Relaxed structures from a DFT study of antisite disorder in CuAl (C2/m); long-range order parameter 0.00, where 1 is ordered and 0 random

They can include metastable forms, forms that only their symmetry keeps from distorting, and reference structures, such as a clean host or a free molecule. Many lattices were held, and may come from another functional. Learned potentials proposed many of the starting structures, and made any amorphous part.

A periodic cell (100 Al and 100 Cu atoms), relaxed in PBEsol with the lattice free:
200
Lattice="-1.4494 6.2705 10.708 3.7253 12.4404 -5.1941 -14.5434 2.1105 -5.9511" pbc="T T T"
Cu -11.712 12.38 -9.123
Al -10.247 14.433 -8.727
Al -7.648 14.237 -7.589
Al -12.545 7.303 -7.526
Al -8.164 10.745 -7.279
Al -12.464 10.158 -7.179
Al -11.154 16.526 -6.872
Cu -10.601 8.667 -6.69
Al -10.685 12.253 -6.745
Cu -6.299 12.365 -6.689
Cu -5.089 14.578 -6.661
Cu -4.984 10.275 -6.516
Cu -9.765 14.641 -6.144
Al -10.072 6.303 -6.027
Al -3.883 12.479 -5.919
Al -8.312 8.391 -5.792
Cu -8.589 12.49 -5.612
Al -2.663 10.005 -5.531
Cu -2.507 14.439 -5.333
Al -13.245 4.152 -5.238
Cu -7.291 14.675 -5.216
Cu -7.114 10.386 -4.991
Al -5.627 8.314 -4.911
Al -1.081 12.418 -4.875
Al -11.975 14.524 -4.904
Cu -12.172 6.508 -4.794
Al -11.494 10.341 -4.775
Cu 0.462 10.34 -4.543
Al -7.226 6.19 -4.273
Al -0.957 8.227 -4.35
Al -10.626 4.364 -4.227
Cu -4.574 6.218 -4.165
Cu -10.235 8.128 -4.176
Cu -4.736 14.203 -4.199
Al -10.535 16.522 -4.23
Al -9.013 1.855 -3.965
Al -4.771 10.679 -3.954
Al -6.75 12.636 -4.048
Al 1.642 12.527 -3.843
Cu -3.461 8.42 -3.7
Al -9.198 14 -3.672
Al -9.151 11.069 -3.538
Al -11.748 18.9 -3.408
Al -14.158 6.057 -3.311
Cu -3.099 12.48 -3.342
Cu -8.267 4.152 -3.174
Cu -2.069 6.275 -3.182
Al -12.623 8.357 -3.163
Al -7.866 8.479 -3.187
Cu -1.788 10.327 -3.231
Al -3.737 4.243 -3.059
Cu -8.215 16.585 -3.087
Al -12.478 12.461 -2.973
Cu -1.647 14.396 -3.021
Cu -12.67 4 -2.81
Al -6.519 2.493 -2.577
Cu -6.631 14.724 -2.622
Cu -6.033 5.043 -2.461
Cu -6.83 10.528 -2.467
Cu -11.383 14.709 -2.474
Al -11.453 6.177 -2.314
Cu -11.327 10.377 -2.274
Cu -0.623 12.283 -2.256
Cu 0.116 7.001 -2.158
Al 0.478 9.966 -2.179
Cu -5.319 12.459 -2.202
Al 0.806 14.361 -2.038
Cu -5.165 16.714 -2.047
Cu -10.458 17.118 -1.888
Cu -8.463 6.309 -1.849
Cu -10.136 12.577 -1.771
Cu -3.905 14.571 -1.825
Cu -4.056 1.863 -1.707
Cu -10.239 4.148 -1.738
Cu -3.802 10.274 -1.737
Cu -3.982 6.311 -1.636
Al -2.218 8.258 -1.6
Al -9.995 8.357 -1.63
Cu 2.159 12.086 -1.425
Cu -7.696 12.765 -1.373
Cu -9.122 14.899 -1.422
Cu -2.56 16.57 -1.239
Al -8.629 18.497 -1.186
Al -13.694 10.424 -1.066
Cu -2.475 4.016 -0.999
Al -1.405 1.91 -0.76
Cu -7.418 8.484 -0.765
Cu -7.543 4.159 -0.729
Cu -12.321 8.182 -0.702
Al -8.64 10.614 -0.73
Al -3.554 12.463 -0.657
Al -7.247 16.258 -0.658
Al -1.528 14.38 -0.561
Cu -1.492 6.18 -0.483
Al -1.483 10.682 -0.541
Cu -12.232 12.307 -0.493
Cu -12.245 4.461 -0.397
Al -6.233 6.317 -0.423
Al -4.704 8.455 -0.389
Cu -12.226 16.415 -0.443
Al -4.833 4.032 -0.333
Al -5.815 13.96 -0.26
Cu -0.216 8.517 -0.167
Cu -5.876 10.744 -0.233
Cu -6.291 18.557 -0.196
Cu -10.474 6.415 -0.121
Al 0.07 4.219 -0.004
Cu 0.194 12.74 0.073
Cu -11.035 14.359 0.089
Al -11.194 10.253 0.23
Al -4.509 16.977 0.342
Al -10.957 18.521 0.278
Cu 1.051 6.49 0.44
Al 1.316 10.285 0.379
Cu -9.639 16.446 0.565
Cu -3.385 2.217 0.697
Al -9.642 4.045 0.686
Al 1.284 15.053 0.67
Cu -3.834 6.201 0.791
Cu -14.285 8.437 0.776
Cu -3.551 10.416 0.834
Cu -9.692 12.335 0.758
Cu -8.08 14.356 0.761
Cu -3.664 14.576 0.885
Cu -8.183 6.094 1.048
Al -12.874 6.354 1.046
Al -9.289 8.411 1.116
Al -7.267 12.064 1.322
Al -2.043 16.466 1.292
Al -2.05 4.501 1.428
Al -1.849 7.678 1.425
Al -2.022 12.483 1.436
Al -6.646 8.279 1.52
Al -8.128 18.178 1.533
Al -6.901 3.878 1.594
Cu -11.747 8.391 1.785
Al -6.296 15.628 1.888
Al -11.848 12.474 1.979
Cu -0.74 14.438 2.037
Al -11.812 16.424 1.957
Al -4.692 12.672 2.087
Cu -4.148 8.283 2.237
Al -0.79 10.195 2.151
Cu -4.229 4.07 2.347
Al -10.346 6.115 2.304
Cu 0.612 8.235 2.318
Al -10.017 14.553 2.27
Cu 0.327 16.669 2.337
Cu -5.717 18.332 2.306
Cu -5.67 10.403 2.374
Cu -10.263 10.333 2.514
Cu 0.546 12.296 2.527
Al -14.905 10.336 2.628
Al -5.376 6.169 2.728
Cu -4.087 16.368 2.752
Al -3.16 18.663 2.795
Cu 1.687 14.57 3.081
Cu -2.802 6.226 3.198
Cu -13.795 7.843 3.159
Al -3.327 10.375 3.231
Al -7.949 9.781 3.345
Al -9.12 12.321 3.373
Cu -2.903 14.129 3.403
Cu -7.757 14.336 3.367
Al -7.922 6.6 3.486
Al -12.493 10.11 3.664
Cu -1.556 8.453 3.777
Al -1.729 16.38 3.846
Cu -1.75 4.012 3.887
Al -10.413 8.227 3.888
Cu -5.309 14.34 3.932
Cu -6.066 8.316 3.967
Al -1.449 12.14 3.966
Al -6.553 12.115 4.122
Al -0.371 6.097 4.186
Cu -0.399 18.414 4.421
Al -15.846 8.244 4.459
Cu -0.509 14.323 4.544
Al -3.996 4.752 4.792
Al 1.06 16.322 4.796
Al -3.705 7.72 4.972
Al 1.074 12.269 5
Cu -4.999 10.286 5.097
Al -9.833 10.423 5.117
Al -3.957 12.566 5.083
Cu -6.18 6.189 5.272
Cu -8.245 7.974 5.511
Al -12.964 8.192 5.574
Al -2.479 10.197 5.647
Cu -2.093 5.706 5.847
Cu -7.387 10.311 5.934
Cu -1.297 8.165 6.25
Cu -1.196 12.25 6.355
Al -5.889 8.291 6.473
Al 0.233 10.211 6.697
Al 0.25 14.306 6.855
Cu -4.471 6.354 7.095
Cu -3.489 8.691 7.456
Cu -2.148 6.557 8.117
Al -2.011 10.688 8.2

A periodic cell (100 Al and 100 Cu atoms), relaxed in PBEsol with the lattice free:
200
Lattice="9.8818 -6.3522 -5.1301 -3.7381 -12.4536 5.1582 -10.6438 -2.1562 -11.187" pbc="T T T"
Al -0.468 -8.898 -13.928
Cu -2.988 -10.602 -13.336
Cu -4.003 -6.261 -12.862
Al -7.017 -4.27 -12.611
Cu -2.502 -8.383 -12.456
Cu -2.335 -12.848 -12.436
Cu -0.841 -10.222 -11.895
Al -5.522 -10.548 -11.75
Al 0.087 -12.476 -11.505
Al -0.284 -7.768 -11.458
Al -4.599 -4.44 -11.308
Cu -4.615 -8.285 -11.173
Cu -4.445 -12.663 -11.101
Al -4.691 -16.702 -11.046
Cu -6.22 -6.282 -11.047
Cu -3.172 -10.546 -10.844
Cu 1.734 -6.868 -10.667
Al -2.844 -6.537 -10.691
Al -3.084 -14.611 -10.63
Al 1.695 -9.569 -10.647
Al -8.94 -4.189 -10.59
Cu -3.676 -18.842 -10.387
Cu -2.06 -16.921 -10.242
Al -8.287 -10.623 -10.187
Cu -1.812 -12.609 -9.9
Cu -1.869 -8.683 -9.894
Al -6.622 -8.586 -9.787
Al -6.444 -12.444 -9.747
Cu -6.587 -4.046 -9.659
Cu -0.255 -10.673 -9.577
Al -8.368 -6.588 -9.493
Al -6.924 -16.854 -9.397
Cu -5.45 -14.732 -9.415
Cu -0.697 -6.353 -9.387
Al -0.326 -15.466 -9.333
Al -11.05 -8.021 -9.055
Al 5.436 -8.019 -9.085
Al -10.063 -14.47 -8.755
Cu -10.424 -10.693 -8.802
Al -4.088 -8.485 -8.802
Cu 0.525 -8.384 -8.783
Cu -10.564 -5.278 -8.848
Al 0.509 -12.757 -8.655
Cu -3.981 -16.715 -8.618
Al -3.908 -12.797 -8.62
Al 1.516 -5.517 -8.647
Al -4.239 -3.91 -8.646
Al -5.711 -6.175 -8.509
Al -5.312 -18.857 -8.426
Al -2.421 -10.553 -8.416
Cu -2.418 -14.726 -8.273
Cu 1.945 -10.529 -8.342
Cu -8.721 -8.836 -8.314
Al 2.992 -8.198 -8.297
Cu -2.729 -18.983 -8.107
Cu -6.931 -10.602 -8.139
Al 3.173 -12.613 -8.014
Al -8.733 -12.376 -7.975
Al -8.413 -4.468 -7.897
Al -7.274 -2.008 -7.786
Cu -1.491 -16.878 -7.646
Al -12.457 -9.963 -7.551
Al -1.534 -4.828 -7.603
Al -1.656 -8.064 -7.494
Cu -1.615 -12.579 -7.319
Cu -6.237 -8.36 -7.287
Cu -6.082 -16.785 -7.155
Al 1.022 -16.725 -7.083
Al -6.124 -12.836 -7.146
Al -4.662 -10.559 -7.119
Cu -0.133 -14.578 -6.96
Cu -0.073 -18.812 -6.863
Cu -4.563 -14.858 -6.945
Al -0.095 -10.54 -6.872
Cu 0.147 -6.535 -6.883
Cu -6.14 -4.076 -6.938
Al -11.251 -12.384 -6.796
Al -4.769 -1.985 -6.735
Cu -10.723 -8.442 -6.628
Al 6.019 -8.758 -6.545
Cu 1.548 -8.732 -6.473
Cu 7.509 -6.457 -6.449
Cu -9.496 -10.591 -6.317
Al 1.166 -4.297 -6.261
Al -4.014 -8.082 -6.168
Al -3.852 -4.895 -6.209
Al -3.581 -17.255 -6.147
Al 2.606 -6.552 -6.088
Al -9.614 -14.499 -5.979
Cu -3.807 -12.636 -5.979
Al 2.808 -10.789 -6.022
Al 2.081 -14.307 -5.9
Al -6.861 -6.167 -5.922
Cu -2.306 -10.361 -5.815
Al -8.361 -8.264 -5.836
Al -2.148 -14.549 -5.744
Al -6.895 -14.772 -5.58
Al -6.953 -10.452 -5.635
Cu -8.066 -12.613 -5.53
Cu -2.172 -6.537 -5.54
Al -2.473 -2.282 -5.533
Cu 3.904 -8.589 -5.368
Cu -0.533 -8.391 -5.269
Al 3.892 -4.3 -5.258
Cu -0.965 -16.696 -5.231
Al 5.356 -6.52 -5.16
Cu -1.157 -4.259 -5.239
Cu -0.797 -12.298 -5.058
Cu 5.31 -10.707 -4.96
Cu -11.866 -14.316 -4.933
Cu -5.856 -16.81 -4.724
Al 4.044 -12.836 -4.66
Cu -6.026 -8.271 -4.675
Cu -4.418 -10.34 -4.594
Cu 0.732 -10.293 -4.475
Cu 0.397 -6.08 -4.466
Al -4.298 -14.943 -4.449
Al -5.706 -12.537 -4.358
Al -5.734 -4.078 -4.402
Al 1.438 -16.563 -4.265
Cu 0.033 -14.53 -4.337
Cu 0.102 -18.671 -4.238
Al -10.162 -12.174 -4.195
Cu 6.272 -8.496 -4.104
Cu 1.842 -8.139 -4.088
Al -4.355 -6.517 -4.055
Al 1.452 -12.544 -4.004
Al -2.586 -8.601 -3.923
Cu 7.856 -6.373 -3.869
Cu 7.843 -10.415 -3.771
Al -2.908 -12.515 -3.693
Cu 3.231 -6.16 -3.669
Al 6.59 -12.471 -3.562
Al -3.178 -4.174 -3.534
Al 1.988 -3.895 -3.544
Cu 2.997 -14.692 -3.372
Al 3.264 -10.427 -3.4
Cu -2.063 -15.192 -3.219
Cu -7.98 -8.404 -3.22
Cu -1.43 -10.531 -3.071
Cu -6.299 -14.62 -2.992
Cu -7.777 -12.431 -3.019
Al -6.37 -10.273 -2.999
Cu -1.968 -6.365 -3.016
Cu 4.496 -16.642 -2.75
Cu 4.219 -8.254 -2.849
Al -0.504 -4.369 -2.812
Cu -1.835 -2.132 -2.839
Cu -0.195 -8.265 -2.736
Cu -0.249 -16.776 -2.507
Cu -0.713 -12.815 -2.511
Al 5.829 -6.381 -2.465
Cu 4.275 -4.221 -2.529
Cu 5.677 -14.454 -2.413
Cu 5.745 -10.268 -2.37
Cu 1.18 -6.04 -2.173
Al -3.834 -10.273 -2.043
Cu -5.46 -8.162 -2.003
Al -4.003 -14.666 -1.885
Al 0.934 -10.636 -1.949
Al 0.927 -14.538 -1.849
Cu 2.611 -12.559 -1.844
Al 0.717 -2.154 -1.844
Al 2.268 -16.939 -1.707
Al -5.452 -12.434 -1.559
Al 2.138 -8.192 -1.649
Cu -2.285 -8.467 -1.404
Al -3.868 -6.29 -1.37
Al 5.047 -12.356 -1.19
Cu -2.907 -12.534 -1.134
Cu 3.667 -6.278 -1.096
Cu -2.311 -4.336 -1.148
Cu 2.216 -4.114 -0.993
Cu 3.471 -14.687 -0.855
Cu 3.403 -10.303 -0.91
Al -1.018 -6.488 -0.685
Cu -1.32 -14.634 -0.492
Cu -7.698 -12.149 -0.501
Al -1.241 -10.701 -0.509
Cu 0.328 -12.685 -0.212
Al -6.069 -10 -0.216
Cu 0.119 -8.615 -0.201
Cu -1.404 -2.129 -0.179
Al 4.594 -16.766 -0.124
Al 0.018 -4.141 0.005
Cu -4.249 -8.346 0.193
Cu 1.382 -6.324 0.299
Al 2.831 -12.524 0.628
Al -3.646 -10.823 0.65
Al -3.675 -14.481 0.697
Cu 1.251 -10.608 0.722
Cu 2.429 -16.741 0.988
Al -1.98 -8.618 1.146
Al 1.034 -14.636 1.204
Al -1.745 -12.766 1.236
Al -6.169 -12.349 1.328
Cu -3.955 -12.52 2.417
Al -3.044 -10.315 3.331
Cu -1.583 -12.458 3.707
Al -3.731 -12.528 4.95

A periodic cell (100 Al and 100 Cu atoms), relaxed in PBEsol with the lattice free:
200
Lattice="9.8791 -6.363 -5.1687 -3.749 -12.4779 5.178 -10.5833 -2.1593 -11.1611" pbc="T T T"
Al -0.454 -8.921 -13.942
Cu -2.887 -10.592 -13.395
Cu -3.945 -6.276 -12.846
Al -6.989 -4.273 -12.596
Cu -2.454 -8.392 -12.45
Cu -2.3 -12.853 -12.432
Cu -0.77 -10.228 -11.906
Al -5.469 -10.55 -11.699
Al 0.148 -12.495 -11.5
Al -0.237 -7.767 -11.47
Al -4.575 -4.462 -11.294
Cu -4.566 -8.278 -11.161
Cu -4.428 -12.682 -11.106
Al -4.684 -16.742 -11.044
Cu -6.203 -6.288 -11.017
Cu -3.07 -10.616 -10.906
Al -2.796 -6.554 -10.674
Al -3.085 -14.647 -10.628
Al 1.726 -9.579 -10.642
Cu 1.772 -6.877 -10.637
Al -8.896 -4.206 -10.557
Cu -3.651 -18.864 -10.384
Cu -2.024 -16.932 -10.232
Al -8.244 -10.633 -10.16
Cu -1.741 -12.697 -9.89
Cu -1.828 -8.714 -9.912
Al -6.459 -12.54 -9.755
Al -6.593 -8.574 -9.793
Cu -0.204 -10.724 -9.597
Cu -6.558 -4.065 -9.616
Al -6.936 -16.872 -9.374
Cu -5.454 -14.781 -9.364
Al -8.343 -6.609 -9.416
Cu -0.659 -6.368 -9.386
Al -0.277 -15.475 -9.309
Al 5.461 -7.997 -9.116
Al -10.965 -8.016 -8.993
Cu -10.391 -10.718 -8.771
Al -4.052 -8.554 -8.803
Cu 0.523 -8.44 -8.761
Cu -10.506 -5.316 -8.806
Al -9.939 -14.49 -8.674
Al 1.5 -5.411 -8.689
Cu -3.955 -16.734 -8.621
Al -3.882 -12.819 -8.636
Al 0.561 -12.773 -8.615
Al -4.22 -3.878 -8.633
Al -2.359 -10.598 -8.454
Al -5.636 -6.195 -8.513
Al -5.287 -18.879 -8.415
Al 2.99 -8.19 -8.353
Cu -2.387 -14.742 -8.28
Cu 1.994 -10.545 -8.337
Cu -8.657 -8.905 -8.255
Cu -6.751 -10.61 -8.232
Cu -2.712 -18.984 -8.101
Al 3.236 -12.631 -8.079
Al -8.667 -12.314 -7.921
Al -8.395 -4.446 -7.869
Al -7.272 -1.972 -7.731
Cu -1.468 -16.885 -7.643
Al -1.613 -4.9 -7.588
Al -12.412 -9.978 -7.511
Al -1.635 -8.069 -7.499
Cu -12.159 -14.627 -7.411
Cu -1.578 -12.603 -7.313
Cu -6.195 -8.389 -7.28
Cu -6.065 -16.813 -7.141
Al 1.079 -16.737 -7.085
Al -6.085 -12.862 -7.147
Al -4.565 -10.598 -7.086
Cu -4.531 -14.897 -6.931
Cu -0.072 -14.597 -6.928
Al -0.05 -10.55 -6.863
Cu 0.193 -6.525 -6.914
Cu -6.156 -4.044 -6.926
Cu -0.066 -18.81 -6.84
Al -11.206 -12.4 -6.734
Al -4.765 -1.966 -6.724
Al 5.996 -8.807 -6.596
Cu -10.693 -8.436 -6.553
Cu 1.627 -8.785 -6.47
Cu 7.507 -6.479 -6.532
Al -3.987 -5.127 -6.318
Al 1.262 -4.293 -6.275
Al -3.566 -17.295 -6.15
Cu -9.493 -10.594 -6.248
Al -3.97 -8.076 -6.182
Al 2.645 -6.574 -6.123
Cu -3.77 -12.686 -5.959
Al 2.883 -10.909 -6.019
Al -9.607 -14.539 -5.877
Al 2.209 -14.231 -5.9
Al -6.771 -6.197 -5.918
Al -2.122 -14.581 -5.753
Cu -2.274 -10.357 -5.848
Al -8.307 -8.278 -5.785
Al -6.923 -10.492 -5.729
Al -6.874 -14.81 -5.601
Al -2.481 -2.335 -5.557
Cu -8.05 -12.646 -5.497
Cu -2.106 -6.486 -5.503
Cu 3.914 -8.614 -5.348
Cu -0.481 -8.377 -5.301
Al 3.905 -4.307 -5.288
Cu -1.018 -4.201 -5.293
Cu -0.924 -16.702 -5.247
Al 5.382 -6.524 -5.204
Cu -0.821 -12.294 -5.041
Cu -11.866 -14.343 -4.859
Cu 5.327 -10.726 -4.949
Cu -5.843 -16.839 -4.705
Cu -5.974 -8.335 -4.677
Cu -4.356 -10.406 -4.577
Cu 0.42 -6.069 -4.492
Al -4.272 -14.99 -4.436
Al -5.703 -12.578 -4.37
Cu 0.748 -10.275 -4.445
Al -5.681 -4.062 -4.407
Al 1.445 -16.579 -4.295
Cu 0.065 -14.535 -4.338
Cu 0.1 -18.672 -4.211
Al 4.142 -12.81 -4.242
Al -10.137 -12.177 -4.137
Cu 6.247 -8.5 -4.141
Cu 1.841 -8.096 -4.088
Al 1.443 -12.535 -4.043
Al -4.304 -6.568 -4.03
Al -2.531 -8.625 -3.947
Cu 7.833 -6.384 -3.918
Cu 7.839 -10.407 -3.824
Al -2.919 -12.577 -3.653
Cu 3.254 -6.137 -3.693
Al 6.708 -12.497 -3.589
Al -3.112 -4.215 -3.634
Al 2.011 -3.865 -3.546
Cu 2.976 -14.801 -3.396
Al 3.206 -10.344 -3.432
Cu -2.042 -15.175 -3.199
Cu -7.918 -8.403 -3.166
Cu -1.436 -10.577 -3.074
Al -6.357 -10.323 -3.054
Cu -6.285 -14.631 -2.981
Cu -7.768 -12.46 -2.988
Cu -1.986 -6.388 -2.96
Cu 4.481 -16.717 -2.759
Cu 4.218 -8.233 -2.827
Al -0.483 -4.394 -2.835
Cu -1.831 -2.165 -2.836
Cu -0.202 -8.306 -2.741
Cu -0.231 -16.776 -2.52
Cu 5.65 -14.475 -2.488
Cu -0.713 -12.854 -2.51
Al 5.826 -6.382 -2.487
Cu 4.277 -4.219 -2.506
Cu 5.757 -10.258 -2.398
Cu 1.189 -6.085 -2.193
Cu -5.408 -8.231 -2.071
Cu 2.742 -12.601 -1.975
Al -3.822 -10.337 -2.034
Al -4.011 -14.752 -1.858
Al 0.95 -10.725 -1.91
Al 0.951 -14.534 -1.84
Al 0.703 -2.16 -1.833
Al 2.249 -16.982 -1.738
Al -5.459 -12.492 -1.57
Al 2.119 -8.243 -1.643
Cu -2.315 -8.477 -1.417
Al -3.999 -6.259 -1.322
Al 5.118 -12.377 -1.227
Cu -2.317 -4.356 -1.187
Cu -2.909 -12.6 -1.096
Cu 3.65 -6.296 -1.118
Cu 3.431 -10.336 -0.951
Cu 2.191 -4.135 -1.003
Cu 3.469 -14.737 -0.879
Al -1.045 -6.503 -0.648
Cu -7.695 -12.161 -0.467
Al -1.265 -10.708 -0.523
Cu -1.273 -14.639 -0.422
Cu 0.314 -12.673 -0.21
Al -6.074 -10.045 -0.244
Cu 0.105 -8.638 -0.193
Cu -1.421 -2.127 -0.18
Al 4.554 -16.815 -0.133
Al 0.006 -4.153 0.003
Cu -4.292 -8.351 0.163
Cu 1.369 -6.327 0.301
Al 2.801 -12.581 0.507
Al -3.672 -14.447 0.717
Al -3.652 -10.837 0.668
Cu 1.256 -10.624 0.762
Cu 2.394 -16.757 1.003
Al -2.004 -8.645 1.146
Al 0.952 -14.651 1.21
Al -1.711 -12.743 1.284
Al -6.087 -12.42 1.282
Cu -3.931 -12.536 2.453
Al -3.058 -10.322 3.356
Al -3.743 -12.546 4.976

A periodic cell (100 Al and 100 Cu atoms), relaxed in PBEsol with the lattice free:
200
Lattice="8.2671 8.4847 5.7146 7.5379 -0.0781 -10.5876 -8.2513 12.6054 -5.5611" pbc="T T T"
Al 1.384 10.748 -13.436
Al -0.156 13.072 -13.398
Al 2.94 16.131 -13.033
Al 2.718 13.35 -12.931
Al 2.046 7.836 -12.319
Cu -2.263 12.495 -12.163
Al 3.776 11.067 -12.1
Cu -0.605 10.698 -11.872
Al 4.841 8.499 -11.792
Al 5.206 16.972 -11.725
Al 3.851 6.016 -11.649
Cu 1.419 14.787 -11.332
Cu 3.976 14.716 -11.195
Cu 6.102 2.123 -10.965
Cu 6.17 6.467 -10.964
Cu 0.286 8.377 -10.796
Al 1.606 10.506 -10.77
Cu 6.01 10.582 -10.849
Al -0.101 12.745 -10.66
Cu 6.375 14.873 -10.681
Al 7.48 8.576 -10.452
Cu 6.067 19.067 -10.447
Al 7.433 4.356 -10.267
Al 2.871 16.799 -10.302
Al 7.608 17.056 -10.28
Al -2.947 10.974 -10.18
Cu 4.951 4.256 -10.003
Al 2.564 12.945 -10.029
Cu 8.675 10.585 -9.632
Cu 3.843 10.67 -9.574
Al 2.471 8.154 -9.534
Cu 5.177 8.472 -9.283
Al 5.319 13.009 -9.291
Cu -0.61 14.685 -9.318
Al -0.568 10.28 -9.244
Cu 5.393 16.889 -9.205
Al 3.728 19.015 -9.102
Cu 9.701 16.883 -8.973
Al 4.183 6.275 -8.817
Al 8.109 14.815 -8.813
Cu 3.76 14.729 -8.695
Cu 6.654 2.521 -8.61
Cu 6.796 6.567 -8.567
Cu -4.171 12.501 -8.516
Cu 0.068 8.022 -8.394
Al 6.166 10.622 -8.389
Al 1.456 15.518 -8.411
Cu 1.736 10.282 -8.216
Cu 1.782 6.147 -8.021
Al 0.532 12.543 -7.961
Cu 7.736 12.505 -7.947
Al -2.089 13.598 -7.85
Al 3.076 4.015 -7.807
Al 8.25 8.942 -7.845
Cu -2.248 11.145 -7.658
Al 9.213 6.411 -7.624
Cu 3.479 16.899 -7.616
Al 3.269 12.276 -7.503
Al 8.461 3.837 -7.368
Al 5.72 4.519 -7.365
Al 3.884 9.521 -7.351
Al 7.701 17.109 -7.447
Cu 9.738 11.096 -7.303
Al -2.072 8.55 -7.184
Cu -6.231 12.485 -7.182
Al 5.457 18.592 -7.159
Cu 10.562 8.376 -7.007
Cu 9.91 13.82 -7.03
Al 5.465 15.542 -7.038
Al 4.664 2.01 -6.912
Al 5.891 7.939 -6.767
Cu -0.191 10.178 -6.726
Cu -0.055 14.627 -6.706
Cu -0.206 6.414 -6.487
Al 1.464 8.354 -6.469
Cu 2.905 19.043 -6.516
Al 5.835 12.909 -6.388
Al 0.836 4.184 -6.297
Al 13.345 8.394 -6.323
Cu 11.913 10.416 -6.29
Cu 7.656 14.816 -6.311
Cu 7.077 2.182 -6.165
Cu 7.326 5.906 -6.139
Cu 11.994 6.328 -6.053
Al 2.762 14.724 -6.112
Cu 1.398 16.882 -6.129
Al 7.158 10.477 -5.965
Al -3.81 12.297 -5.944
Cu -4.073 8.462 -5.769
Cu 2.335 2.219 -5.733
Cu 2.329 10.526 -5.671
Al -1.023 12.293 -5.651
Al 2.399 6.119 -5.527
Cu 8.248 8.279 -5.482
Al -5.769 10.478 -5.475
Cu 8.356 12.516 -5.474
Al -2.153 14.695 -5.459
Cu 3.937 4.038 -5.355
Cu -1.002 16.913 -5.362
Cu 1.284 12.823 -5.321
Cu 3.711 8.253 -5.25
Cu -2.341 10.257 -5.25
Al 3.941 17.16 -5.185
Cu 9.773 6.433 -5.126
Cu 3.714 12.612 -5.12
Cu 9.711 10.252 -4.965
Al 10.723 12.503 -4.95
Cu 8.647 4.196 -4.8
Al -0.913 8.179 -4.677
Cu 11.413 8.447 -4.708
Al 6.298 4.025 -4.56
Al 4.939 6.239 -4.63
Cu 4.922 14.632 -4.649
Al 4.612 10.488 -4.469
Cu -5.889 12.723 -4.507
Al -1.073 4.666 -4.362
Cu 6.065 8.467 -4.356
Cu -4.292 14.635 -4.434
Cu 0.153 10.491 -4.301
Al 0.342 15.012 -4.315
Al 4.669 1.919 -4.218
Al 6.304 16.555 -4.247
Cu 0.085 18.855 -4.162
Al 2.24 19.94 -4.027
Cu 6.372 12.37 -3.95
Al 8.061 14.365 -3.867
Al 12.172 10.549 -3.779
Cu -2.644 12.677 -3.773
Al 1.786 4.032 -3.739
Al 7.588 6.406 -3.741
Al 1.778 8.777 -3.689
Cu 7.66 10.162 -3.643
Al 1.856 17.123 -3.63
Al -3.81 9.329 -3.506
Al 13.896 8.473 -3.394
Cu 2.329 11.414 -3.372
Cu 2.521 14.198 -3.429
Al 9.436 8.343 -3.154
Cu 2.779 6.267 -3.03
Cu -2.023 6.582 -2.955
Cu 9.011 12.184 -3.038
Cu 9.728 5.491 -2.859
Al 0.012 12.586 -2.949
Cu -1.733 10.552 -2.753
Cu 4.065 16.238 -2.795
Al 4.323 4.194 -2.675
Al -2.043 14.899 -2.726
Al 4.298 8.286 -2.637
Al 4.377 12.774 -2.633
Cu -0.371 16.773 -2.601
Cu 6.022 14.727 -2.396
Cu 7.515 4.222 -2.327
Cu -0.387 8.444 -2.333
Al 0.43 6.07 -2.212
Cu 11.751 8.571 -2.215
Cu 5.64 10.46 -2.204
Cu 5.689 6.068 -2.08
Al 3.777 18.581 -2.106
Cu 6.868 8.257 -2.013
Al 0.656 2.363 -1.864
Cu -1.544 4.391 -1.793
Al 0.583 18.897 -1.689
Cu 0.749 10.515 -1.601
Al 3.475 1.992 -1.462
Al 0.927 14.838 -1.527
Cu 1.977 8.146 -1.377
Al 8.355 10.306 -1.364
Cu -2.062 12.882 -1.352
Cu 6.72 12.604 -1.341
Cu 2.197 12.632 -1.227
Cu 2.059 16.947 -1.152
Cu 2.167 4.239 -1.143
Al 8.332 6.392 -1.084
Al 3.267 10.401 -1.094
Cu 3.451 14.716 -0.948
Al 3.497 6.398 -0.613
Cu 9.761 8.442 -0.64
Cu 4.839 8.604 -0.192
Al 0.121 0.041 -0.123
Al 0.022 12.661 -0.055
Al 4.614 12.769 0.052
Al 4.691 4.234 0.207
Cu 12.048 8.588 0.2
Al 6.152 10.626 0.204
Cu 5.792 14.951 0.152
Cu 1.16 6.52 0.322
Cu 7.531 8.539 0.311
Al 6.098 6.557 0.427
Al 1.499 2.396 0.795
Al 2.662 8.543 1.046
Cu 2.49 4.705 1.324
Cu 8.422 10.738 1.315
Al 2.332 12.773 1.294
Cu 3.986 10.597 1.505
Al 3.838 15.058 1.698
Al 4.178 6.482 2.14
Al 8.105 8.518 2.665
Al 6.363 10.667 2.807
Al 4.472 12.586 2.887
Cu 6.491 6.44 3.018
